Relaxed crystal structures

SrBe2Si2O7 (Pmn21), relaxed in r2SCAN:
{"group": "Pmn2_1", "cell": {"a": 11.512, "b": 4.828, "c": 4.6}, "sites": [["Sr", "2a", 0, 0.1863, 0], ["Si", "4b", 0.1273, 0.6717, 0.4956], ["Be", "4b", 0.2497, 0.8314, 0.0086], ["O", "2a", 0, 0.7879, 0.6116], ["O", "4b", 0.1309, 0.7257, 0.1503], ["O", "4b", 0.1345, 0.3468, 0.5726], ["O", "4b", 0.2272, 0.8589, 0.6537]]}

BaSi2P2ON6 (Pmn21), relaxed in r2SCAN:
{"group": "Pmn2_1", "cell": {"a": 11.875, "b": 5.078, "c": 4.844}, "sites": [["Ba", "2a", 0, 0.2309, 0], ["P", "4b", 0.1251, 0.6759, 0.4737], ["Si", "4b", 0.2483, 0.821, -0.0023], ["O", "2a", 0, 0.7622, 0.591], ["N", "4b", 0.1262, 0.7461, 0.1563], ["N", "4b", 0.1384, 0.3746, 0.5496], ["N", "4b", 0.213, 0.8719, 0.6454]]}

BaSi2P2ON6 (Pmn21), relaxed in r2SCAN:
{"group": "Pmn2_1", "cell": {"a": 12.096, "b": 5.1, "c": 4.737}, "sites": [["Ba", "2a", 0, 0.2076, 0], ["Si", "4b", 0.1255, 0.6677, 0.4845], ["P", "4b", 0.2483, 0.8264, 0.0097], ["O", "2a", 0, 0.7471, 0.594], ["N", "4b", 0.1333, 0.7402, 0.1385], ["N", "4b", 0.1439, 0.347, 0.5533], ["N", "4b", 0.2209, 0.8778, 0.6581]]}

LaSi2P2N7 (Pmn21), relaxed in r2SCAN:
{"group": "Pmn2_1", "cell": {"a": 11.933, "b": 4.878, "c": 4.751}, "sites": [["La", "2a", 0, 0.2552, 0], ["P", "4b", 0.1182, 0.6812, 0.5244], ["Si", "4b", 0.248, 0.8177, 0.0401], ["N", "2a", 0, 0.7892, 0.6549], ["N", "4b", 0.1251, 0.7256, 0.1898], ["N", "4b", 0.1324, 0.3616, 0.6059], ["N", "4b", 0.2213, 0.8584, 0.6794]]}

AcSi2P2N7 (Pmn21), relaxed in r2SCAN:
{"group": "Pmn2_1", "cell": {"a": 11.993, "b": 4.916, "c": 4.768}, "sites": [["Ac", "2a", 0, 0.2207, 0], ["P", "4b", 0.1184, 0.6814, 0.4987], ["Si", "4b", 0.2491, 0.8171, 0.015], ["N", "2a", 0, 0.7924, 0.6207], ["N", "4b", 0.1264, 0.7319, 0.1659], ["N", "4b", 0.1325, 0.3636, 0.575], ["N", "4b", 0.2197, 0.8611, 0.6563]]}

PaB2P2N7 (Pmn21), relaxed in r2SCAN:
{"group": "Pmn2_1", "cell": {"a": 10.816, "b": 4.581, "c": 4.436}, "sites": [["Pa", "2a", 0, 0.2502, 0], ["P", "4b", 0.1293, 0.6755, 0.5168], ["B", "4b", 0.2478, 0.8364, 0.0255], ["N", "2a", 0, 0.7996, 0.6605], ["N", "4b", 0.128, 0.7093, 0.1565], ["N", "4b", 0.1322, 0.3333, 0.6095], ["N", "4b", 0.2432, 0.8565, 0.6693]]}

AcB2P2O2N5 (Pmn21), relaxed in r2SCAN:
{"group": "Pmn2_1", "cell": {"a": 11.211, "b": 4.849, "c": 4.425}, "sites": [["Ac", "2a", 0, 0.1917, 0], ["P", "4b", 0.1307, 0.6699, 0.4903], ["B", "4b", 0.2557, 0.8379, -0.01], ["N", "2a", 0, 0.788, 0.5826], ["O", "4b", 0.1388, 0.73, 0.1336], ["N", "4b", 0.1397, 0.3499, 0.5522], ["N", "4b", 0.2297, 0.8734, 0.6432]]}

KP4N7 (Pmn21), relaxed in r2SCAN:
{"group": "Pmn2_1", "cell": {"a": 12.149, "b": 4.956, "c": 4.668}, "sites": [["K", "2a", 0, 0.2143, 0], ["P", "4b", 0.1187, 0.6734, 0.4892], ["P", "4b", 0.2477, 0.8211, 0.0152], ["N", "2a", 0, 0.75, 0.6019], ["N", "4b", 0.1339, 0.7493, 0.1584], ["N", "4b", 0.1485, 0.3659, 0.5592], ["N", "4b", 0.2152, 0.8765, 0.6614]]}

AcB4O6N (Pmn21), relaxed in r2SCAN:
{"group": "Pmn2_1", "cell": {"a": 11.184, "b": 4.407, "c": 4.245}, "sites": [["Ac", "2a", 0, 0.2047, 0], ["B", "4b", 0.1186, 0.6796, 0.4778], ["B", "4b", 0.2495, 0.8219, -0.0013], ["N", "2a", 0, 0.7799, 0.5757], ["O", "4b", 0.1408, 0.7217, 0.1355], ["O", "4b", 0.1445, 0.3556, 0.5456], ["O", "4b", 0.2241, 0.8685, 0.6431]]}

AcSi2P2N7 (Pmn21), relaxed in r2SCAN:
{"group": "Pmn2_1", "cell": {"a": 12.264, "b": 4.969, "c": 4.672}, "sites": [["Ac", "2a", 0, 0.1643, 0], ["Si", "4b", 0.1207, 0.6715, 0.5076], ["P", "4b", 0.2507, 0.8241, 0.0262], ["N", "2a", 0, 0.7897, 0.6167], ["N", "4b", 0.1368, 0.7267, 0.1494], ["N", "4b", 0.1386, 0.3377, 0.5806], ["N", "4b", 0.2272, 0.8681, 0.67]]}
